Relaxed structures: In0.875Al0.125As0.4375Sb0.5625/In0.3125Ga0.6875Sb on In0.3125Ga0.6875Sb(110)

Each layer is strained to the substrate's lattice, and an alloy is one quasirandom cell.

Bulk In0.875Al0.125As0.4375Sb0.5625, strained in its (110) plane (2 Al, 7 As, 14 In and 9 Sb atoms), relaxed in r2SCAN+rVV10:
32
Lattice="8.8247 0 0 0 12.48 0 0 0 8.9363" pbc="T T T"
As 2.191 4.736 1.165
As 6.638 4.715 1.178
In 4.426 6.176 1.241
In 8.817 6.21 1.223
As 2.171 10.853 1.194
In 4.326 12.365 1.151
In 0.078 12.455 1.233
Sb 6.648 10.766 1.255
As 0.038 1.609 3.305
Sb 4.379 1.628 3.322
In 6.721 3.125 3.267
As 4.482 7.819 3.32
In 2.197 9.238 3.294
In 2.106 3.24 3.35
As 8.768 7.742 3.416
Al 6.638 9.107 3.36
Al 0.093 6.282 5.44
Sb 6.643 10.801 5.431
In 8.806 0.098 5.459
As 2.09 4.813 5.505
Sb 6.716 4.771 5.542
In 4.322 6.268 5.459
In 4.442 0.019 5.57
Sb 2.19 10.892 5.56
Sb 0.04 7.644 7.741
In 2.171 3.369 7.793
Sb 4.379 7.739 7.848
In 6.661 9.322 7.797
Sb 0.019 1.578 7.851
Sb 4.378 1.617 7.859
In 6.632 3.26 7.922
In 2.164 9.419 7.931

A superlattice of the two layers (4 Al, 14 As, 22 Ga, 38 In and 50 Sb atoms), relaxed in r2SCAN:
128
Lattice="8.8247 0 0 0 12.48 0 0 0 35.526" pbc="T T T"
As 6.632 4.655 1.022
As 2.178 10.738 1.04
In 8.796 6.221 1.129
In 4.351 12.248 1.093
As 2.197 4.765 1.195
In 4.448 6.182 1.159
Sb 6.651 10.627 1.162
In 0.063 12.348 1.21
In 6.724 3.071 3.143
Sb 4.373 1.567 3.231
In 2.193 9.178 3.196
As 0.042 1.54 3.261
In 2.102 3.199 3.326
As 4.488 7.763 3.282
Al 6.643 9.032 3.315
As 8.764 7.672 3.378
In 8.804 0.049 5.419
Sb 6.716 4.698 5.445
Al 0.09 6.213 5.398
In 4.324 6.201 5.41
Sb 6.641 10.755 5.365
As 2.09 4.752 5.484
Sb 2.189 10.837 5.465
In 4.439 12.456 5.498
Sb 0.029 7.586 7.694
In 6.657 9.276 7.737
Sb 0.017 1.526 7.802
Sb 4.376 1.559 7.799
In 6.628 3.204 7.84
In 2.171 3.31 7.758
Sb 4.383 7.681 7.794
In 2.163 9.357 7.838
As 6.634 4.652 10.04
As 2.171 10.798 10.036
In 4.325 12.315 10.033
As 2.192 4.686 10.051
In 4.429 6.125 10.132
In 8.811 6.154 10.122
Sb 6.644 10.713 10.142
In 0.077 12.396 10.106
In 6.711 3.055 12.127
In 2.197 9.191 12.139
As 0.038 1.546 12.176
Sb 4.371 1.549 12.232
In 2.106 3.186 12.226
As 4.479 7.774 12.21
Al 6.633 9.053 12.247
As 8.766 7.705 12.307
In 8.798 0.005 14.305
As 2.086 4.811 14.343
Al 0.083 6.265 14.348
Sb 6.717 4.758 14.361
In 4.328 6.244 14.369
Sb 6.643 10.7 14.355
Sb 2.18 10.792 14.435
In 4.438 12.394 14.475
Sb 0.006 1.577 16.619
In 2.162 3.347 16.58
Sb 4.384 1.637 16.675
In 6.634 3.251 16.717
Sb 0.011 7.531 16.74
Sb 4.401 7.644 16.823
In 2.162 9.289 16.792
In 6.66 9.271 16.769
In 4.425 0.125 19.024
In 8.806 0.113 18.993
Sb 2.202 10.95 19.022
Sb 6.608 4.723 19.115
Sb 2.214 4.751 19.054
Ga 4.426 6.226 19.057
Ga 8.808 6.216 19.066
Sb 6.616 10.875 19.076
Sb 8.822 1.792 21.228
Ga 2.231 3.235 21.241
Sb 4.502 7.755 21.223
Sb 8.729 7.792 21.224
Ga 6.594 9.353 21.244
Ga 6.596 3.238 21.322
In 2.221 9.357 21.299
Sb 4.417 1.693 21.352
Sb 2.206 4.865 23.335
In 8.791 0.044 23.416
Ga 4.442 6.303 23.439
Ga 8.794 6.308 23.424
Sb 6.535 10.857 23.438
Ga 4.458 0.046 23.453
Sb 6.618 4.773 23.494
Sb 2.3 10.984 23.572
Sb 4.52 1.635 25.569
Sb 8.72 1.712 25.643
In 2.226 3.244 25.623
Sb 0.007 7.829 25.623
Sb 4.409 7.808 25.645
Ga 6.606 9.325 25.634
Ga 6.601 3.25 25.662
Ga 2.223 9.349 25.66
Ga 4.44 6.295 27.845
Ga 8.797 6.297 27.839
Sb 2.204 10.887 27.802
In 4.451 0.048 27.866
In 8.786 0.055 27.875
Sb 6.605 4.746 27.863
Sb 2.218 4.834 27.94
Sb 6.62 10.776 27.867
Sb 4.419 1.712 30.132
Sb 0.003 1.794 30.073
Ga 2.228 3.259 30.09
Ga 6.604 3.26 30.099
Sb 4.507 7.746 30.057
Sb 8.729 7.761 30.068
In 2.217 9.348 30.132
Ga 6.605 9.33 30.082
Sb 2.215 4.815 32.234
Ga 8.804 6.259 32.247
Sb 6.537 10.915 32.221
Ga 4.457 0.103 32.253
In 8.797 0.098 32.295
Sb 6.615 4.726 32.333
Ga 4.438 6.276 32.252
Sb 2.305 11.031 32.377
Sb 0.017 7.885 34.348
Sb 4.399 7.849 34.391
Ga 6.607 9.341 34.373
Sb 4.513 1.572 34.45
Ga 6.604 3.216 34.546
Ga 2.221 9.415 34.479
Sb 8.742 1.673 34.591
In 2.239 3.233 34.566
